Relaxed surfaces of GaIrO4 (Cmmm)

Miller indices refer to the conventional cell with roughly a = 6.4 Å, b = 6.3 Å, c = 3.1 Å. A slab's termination, or an adsorbate's site, needn't be the most stable one. Unless it was free, the lattice is the bulk crystal's, which may come from another functional.

A (100) slab (8 Ga, 8 Ir and 32 O atoms), relaxed in r2SCAN:
48
Lattice="6.1571 0 0 0 6.3148 0 0 0 26.3775" pbc="T T F"
O 0 0 7.108
O 3.079 0 7.108
Ir 1.539 0 8.272
Ir 4.618 0 8.272
O 1.539 1.966 8.261
O 4.618 1.966 8.261
O 1.539 4.349 8.261
O 4.618 4.349 8.261
Ga 0 3.157 8.521
Ga 3.079 3.157 8.521
O 0 0 9.521
O 3.079 0 9.521
O 0 3.157 10.413
O 3.079 3.157 10.413
Ga 0 0 11.517
Ga 3.079 0 11.517
O 1.539 1.234 11.57
O 4.618 1.234 11.57
Ir 1.539 3.157 11.641
Ir 4.618 3.157 11.641
O 1.539 5.081 11.57
O 4.618 5.081 11.57
O 0 3.157 12.854
O 3.079 3.157 12.854
O 0 0 13.524
O 3.079 0 13.524
Ir 1.539 0 14.737
Ir 4.618 0 14.737
O 1.539 1.924 14.808
O 4.618 1.924 14.808
O 1.539 4.391 14.808
O 4.618 4.391 14.808
Ga 0 3.157 14.861
Ga 3.079 3.157 14.861
O 0 0 15.965
O 3.079 0 15.965
O 0 3.157 16.857
O 3.079 3.157 16.857
Ga 0 0 17.857
Ga 3.079 0 17.857
O 1.539 1.191 18.117
O 4.618 1.191 18.117
Ir 1.539 3.157 18.106
Ir 4.618 3.157 18.106
O 1.539 5.123 18.117
O 4.618 5.123 18.117
O 0 3.157 19.27
O 3.079 3.157 19.27
